Computed properties of NaBaTa2O6 (P4/mmm)

This crystal was derived from NaBaNb2O6 (P4/mmm; itself a constructed crystal) by replacing Nb by Ta.

The geometry is from r2SCAN (500 eV cutoff) under symmetry constraints. Values from the hybrid HSE06 follow a separate relaxation.

Computing times, on virtual CPUs of a shared AMD EPYC server
Method | k-points | One run
r2SCAN | 5×5×8 | 28 s on 1 CPU
r2SCAN+SOC | 5×5×8 | 60 s on 1 CPU
HSE06 | 5×5×8 | 49 s on 4 CPUs
One run is the wall time to compute the 10-atom cell from scratch, at fixed geometry with those k-points, plus any analysis of its bands, orbitals and charges, which differs between methods.

The resistivity is only the part that phonons cause in a perfect, ordered crystal, by the Boltzmann equation with harmonic phonons and no thermal expansion. In tests, half of 74 compounds measured 1.1 to 2 times r2SCAN's value, or 1.2 to 2.1 times PBEsol's, in part from their defects. A quarter measured more, carbides often several times as much, and a few about a third less than was computed. Oxides are less sure: in IrO₂, both functionals give only about a quarter of a clean crystal's value. Spin-orbit coupling is left out, and can matter with Ta: in tests with Ta, W, Re, Ir and Pt, leaving it out put the resistivity 4 to 36% low. The mean over directions is the inverse of the mean conductivity, and is near a polycrystal's value. HSE06 tends to make a metal's bands too wide and its moments too large, so a GGA is often nearer to measurement.

The crystal is tetragonal (P4/mmm). Its primitive cell in POSCAR format:
NaBaTa2O6
1.0
5.6848 0 0
0 5.6848 0
0 0 4.0317
O Na Ta Ba
6 1 2 1
Direct
0 0.5 0
0.5 0 0
0.2509 0.2509 0.5
0.7491 0.7491 0.5
0.7491 0.2509 0.5
0.2509 0.7491 0.5
0 0 0
0 0.5 0.5
0.5 0 0.5
0.5 0.5 0

Formation energy (eV/atom): r2SCAN gives −3.023, HSE06 gives −2.836
Volume per atom (Å³): r2SCAN gives 13.03, HSE06 gives 12.96
Resistivity from phonons at 300 K (mean over directions), in μΩ cm: r2SCAN gives 14.3

It has no band gap in r2SCAN, and the states at the Fermi level are mainly Ta d. It has none in HSE06 either.

At 0 K, r2SCAN finds no imaginary vibration in a supercell of 120 atoms.